Relaxed structures from a DFT study of CH3CH2I adsorbed on W(110)

They can include metastable forms and reference structures, such as a clean host or a free molecule. Learned potentials proposed many of the starting structures, and made any amorphous part.

A slab (C2H5IW64), relaxed in rev-vdW-DF2 with the first 32 atoms held:
72
Lattice="10.9878 0 0 -3.6626 10.3594 0 0 0 25" pbc="T T F"
W 0 0 6
W 2.747 0 6
W 5.494 0 6
W 8.241 0 6
W -0.916 2.59 6
W 1.831 2.59 6
W 4.578 2.59 6
W 7.325 2.59 6
W -1.831 5.18 6
W 0.916 5.18 6
W 3.663 5.18 6
W 6.41 5.18 6
W -2.747 7.769 6
W 0 7.769 6
W 2.747 7.769 6
W 5.494 7.769 6
W 0.916 1.295 8.243
W 3.663 1.295 8.243
W 6.41 1.295 8.243
W 9.156 1.295 8.243
W 0 3.885 8.243
W 2.747 3.885 8.243
W 5.494 3.885 8.243
W 8.241 3.885 8.243
W -0.916 6.475 8.243
W 1.831 6.475 8.243
W 4.578 6.475 8.243
W 7.325 6.475 8.243
W -1.831 9.064 8.243
W 0.916 9.064 8.243
W 3.663 9.064 8.243
W 6.41 9.064 8.243
W 5.492 0.001 10.484
W 8.245 -0.001 10.496
W 10.98 0 10.495
W -0.918 2.601 10.48
W 1.833 2.589 10.488
W 4.58 2.589 10.489
W 7.333 2.585 10.493
W 0.916 5.18 10.493
W 3.662 5.179 10.493
W 6.411 5.177 10.487
W 9.154 5.183 10.486
W -0.001 7.769 10.489
W 2.743 7.769 10.486
W 5.494 7.761 10.486
W 8.233 7.773 10.492
W -0.912 10.356 10.481
W 0.942 1.31 12.623
W 3.63 9.041 12.63
W 3.669 1.291 12.659
W 6.391 1.286 12.658
W 9.137 1.322 12.701
W 0.002 3.895 12.651
W 2.748 3.888 12.665
W 5.496 3.882 12.659
W 8.24 3.886 12.658
W -0.916 6.476 12.659
W 1.83 6.473 12.665
W 4.577 6.464 12.654
W 7.327 6.475 12.66
W 6.441 9.038 12.705
W -1.821 9.073 12.657
W 0.908 9.064 12.662
I 5.702 10.3 15.148
H 1.009 0.473 15.538
H -0.12 2.742 15.823
C 0.223 0.656 16.287
C 0.061 2.094 16.696
H -3.369 10.297 17.114
H 0.991 2.446 17.174
H -0.76 2.232 17.415

A slab (C2H5IW64), relaxed in rev-vdW-DF2 with the first 32 atoms held:
72
Lattice="10.9878 0 0 -3.6626 10.3594 0 0 0 25" pbc="T T F"
W 0 0 6
W 2.747 0 6
W 5.494 0 6
W 8.241 0 6
W -0.916 2.59 6
W 1.831 2.59 6
W 4.578 2.59 6
W 7.325 2.59 6
W -1.831 5.18 6
W 0.916 5.18 6
W 3.663 5.18 6
W 6.41 5.18 6
W -2.747 7.769 6
W 0 7.769 6
W 2.747 7.769 6
W 5.494 7.769 6
W 0.916 1.295 8.243
W 3.663 1.295 8.243
W 6.41 1.295 8.243
W 9.156 1.295 8.243
W 0 3.885 8.243
W 2.747 3.885 8.243
W 5.494 3.885 8.243
W 8.241 3.885 8.243
W -0.916 6.475 8.243
W 1.831 6.475 8.243
W 4.578 6.475 8.243
W 7.325 6.475 8.243
W -1.831 9.064 8.243
W 0.916 9.064 8.243
W 3.663 9.064 8.243
W 6.41 9.064 8.243
W 5.505 0.001 10.481
W 8.244 -0.001 10.486
W -0.916 2.589 10.489
W 1.827 2.592 10.481
W 4.577 2.592 10.488
W 7.326 2.59 10.493
W -1.83 5.176 10.486
W 0.917 5.179 10.484
W 3.662 5.181 10.489
W 6.409 5.179 10.493
W -0.003 7.774 10.496
W 2.74 7.775 10.493
W 5.491 7.77 10.487
W 8.233 7.766 10.485
W -3.657 10.354 10.492
W -0.913 10.352 10.495
W 3.671 1.325 12.624
W -0.925 6.436 12.632
W 0.92 1.308 12.657
W 6.419 1.3 12.652
W 9.158 1.295 12.658
W 0.003 3.878 12.663
W 2.741 3.89 12.659
W 5.497 3.888 12.665
W 8.24 3.884 12.664
W 1.829 6.455 12.659
W 4.575 6.476 12.658
W 7.316 6.471 12.653
W -1.867 9.086 12.705
W 0.948 9.055 12.7
W 3.664 9.065 12.658
W 6.409 9.066 12.659
I -0.456 8.827 15.146
H 1.099 0.911 15.633
H 3.638 1.125 15.556
C 3.12 0.461 16.266
C 1.698 0.847 16.559
H 1.676 1.847 17.025
H 3.744 0.265 17.146
H 1.206 0.141 17.242

A slab (C2H5IW64), relaxed in rev-vdW-DF2 with the first 32 atoms held:
72
Lattice="10.9878 0 0 -3.6626 10.3594 0 0 0 25" pbc="T T F"
W 0 0 6
W 2.747 0 6
W 5.494 0 6
W 8.241 0 6
W -0.916 2.59 6
W 1.831 2.59 6
W 4.578 2.59 6
W 7.325 2.59 6
W -1.831 5.18 6
W 0.916 5.18 6
W 3.663 5.18 6
W 6.41 5.18 6
W -2.747 7.769 6
W 0 7.769 6
W 2.747 7.769 6
W 5.494 7.769 6
W 0.916 1.295 8.243
W 3.663 1.295 8.243
W 6.41 1.295 8.243
W 9.156 1.295 8.243
W 0 3.885 8.243
W 2.747 3.885 8.243
W 5.494 3.885 8.243
W 8.241 3.885 8.243
W -0.916 6.475 8.243
W 1.831 6.475 8.243
W 4.578 6.475 8.243
W 7.325 6.475 8.243
W -1.831 9.064 8.243
W 0.916 9.064 8.243
W 3.663 9.064 8.243
W 6.41 9.064 8.243
W 2.745 0.001 10.484
W 5.498 -0.001 10.496
W 8.233 0 10.495
W -0.913 2.589 10.488
W 1.833 2.589 10.489
W 4.586 2.585 10.493
W 7.323 2.601 10.48
W -1.831 5.18 10.492
W 0.915 5.179 10.493
W 3.664 5.177 10.487
W 6.407 5.183 10.486
W -2.748 7.769 10.489
W -0.004 7.769 10.486
W 2.747 7.761 10.486
W 5.487 7.773 10.492
W -3.659 10.356 10.481
W 9.183 1.31 12.623
W 0.883 9.041 12.631
W 0.922 1.291 12.659
W 3.645 1.286 12.659
W 6.391 1.322 12.701
W 0.002 3.888 12.665
W 2.749 3.882 12.659
W 5.493 3.886 12.658
W 8.243 3.895 12.651
W -0.917 6.473 12.665
W 1.831 6.464 12.654
W 4.58 6.475 12.66
W 7.325 6.476 12.659
W 3.695 9.038 12.705
W -1.839 9.064 12.662
W 6.42 9.073 12.657
I 2.959 10.3 15.148
H 9.26 0.442 15.542
H 8.164 2.729 15.794
C 8.474 0.645 16.285
C 8.329 2.09 16.676
H 4.868 10.295 17.121
H 9.262 2.434 17.155
H 7.506 2.249 17.387

A slab (C2H5IW64), relaxed in rev-vdW-DF2 with the first 32 atoms held:
72
Lattice="10.9878 0 0 -3.6626 10.3594 0 0 0 25" pbc="T T F"
W 0 0 6
W 2.747 0 6
W 5.494 0 6
W 8.241 0 6
W -0.916 2.59 6
W 1.831 2.59 6
W 4.578 2.59 6
W 7.325 2.59 6
W -1.831 5.18 6
W 0.916 5.18 6
W 3.663 5.18 6
W 6.41 5.18 6
W -2.747 7.769 6
W 0 7.769 6
W 2.747 7.769 6
W 5.494 7.769 6
W 0.916 1.295 8.243
W 3.663 1.295 8.243
W 6.41 1.295 8.243
W 9.156 1.295 8.243
W 0 3.885 8.243
W 2.747 3.885 8.243
W 5.494 3.885 8.243
W 8.241 3.885 8.243
W -0.916 6.475 8.243
W 1.831 6.475 8.243
W 4.578 6.475 8.243
W 7.325 6.475 8.243
W -1.831 9.064 8.243
W 0.916 9.064 8.243
W 3.663 9.064 8.243
W 6.41 9.064 8.243
W 0.008 0.003 10.486
W 2.75 0 10.486
W -0.916 2.594 10.486
W 1.832 2.591 10.493
W 4.58 2.588 10.489
W 7.324 2.591 10.484
W -1.831 5.181 10.489
W 0.915 5.179 10.492
W 3.664 5.178 10.488
W 6.414 5.177 10.481
W -0.004 7.771 10.486
W 2.736 7.768 10.48
W 5.492 7.777 10.495
W 8.235 7.775 10.492
W 1.838 10.354 10.493
W 4.581 10.355 10.496
W 9.168 1.335 12.63
W 4.573 6.445 12.623
W 0.926 1.3 12.654
W 3.666 1.294 12.659
W 6.412 1.315 12.659
W 0.001 3.887 12.664
W 2.745 3.882 12.665
W 5.5 3.88 12.659
W 8.238 3.893 12.662
W -0.917 6.475 12.659
W 1.822 6.469 12.651
W 7.321 6.463 12.657
W 6.446 9.044 12.704
W -1.831 9.063 12.66
W 0.914 9.064 12.658
W 3.631 9.072 12.701
I 5.015 9.331 15.146
H 5.522 6.7 15.575
H 2.989 6.853 15.778
C 5.026 7.36 16.302
C 3.626 6.957 16.672
H 5.689 7.583 17.148
H 3.648 5.971 17.168
H 3.153 7.671 17.362

A slab (C2H5IW64), relaxed in rev-vdW-DF2 with the first 32 atoms held:
72
Lattice="10.9878 0 0 -3.6626 10.3594 0 0 0 25" pbc="T T F"
W 0 0 6
W 2.747 0 6
W 5.494 0 6
W 8.241 0 6
W -0.916 2.59 6
W 1.831 2.59 6
W 4.578 2.59 6
W 7.325 2.59 6
W -1.831 5.18 6
W 0.916 5.18 6
W 3.663 5.18 6
W 6.41 5.18 6
W -2.747 7.769 6
W 0 7.769 6
W 2.747 7.769 6
W 5.494 7.769 6
W 0.916 1.295 8.243
W 3.663 1.295 8.243
W 6.41 1.295 8.243
W 9.156 1.295 8.243
W 0 3.885 8.243
W 2.747 3.885 8.243
W 5.494 3.885 8.243
W 8.241 3.885 8.243
W -0.916 6.475 8.243
W 1.831 6.475 8.243
W 4.578 6.475 8.243
W 7.325 6.475 8.243
W -1.831 9.064 8.243
W 0.916 9.064 8.243
W 3.663 9.064 8.243
W 6.41 9.064 8.243
W 0 0 10.492
W 2.747 -0.001 10.489
W 5.49 0.003 10.481
W 8.239 0.002 10.488
W -0.916 2.589 10.493
W 1.832 2.586 10.486
W 4.58 2.589 10.484
W 7.324 2.591 10.489
W 0.908 5.177 10.486
W 3.66 5.184 10.496
W 6.403 5.185 10.493
W 9.154 5.18 10.487
W -2.743 7.768 10.486
W 0.006 7.764 10.492
W 2.749 7.762 10.495
W 5.505 7.771 10.48
W 2.736 3.846 12.63
W 3.668 9.094 12.623
W 0.914 1.293 12.665
W 3.665 1.287 12.662
W 6.403 1.3 12.659
W 9.159 1.298 12.665
W -0.01 3.88 12.654
W 5.492 3.865 12.659
W 8.237 3.886 12.659
W -0.916 6.476 12.66
W 1.795 6.496 12.705
W 4.61 6.466 12.701
W 7.327 6.475 12.658
W -1.83 9.064 12.659
W 0.92 9.077 12.657
W 6.419 9.07 12.651
I 3.228 6.217 15.147
H 2.808 8.868 15.547
H 5.329 8.607 15.818
C 3.259 8.194 16.292
C 4.665 8.544 16.695
H 2.566 8.006 17.121
H 4.67 9.537 17.177
H 5.086 7.82 17.407
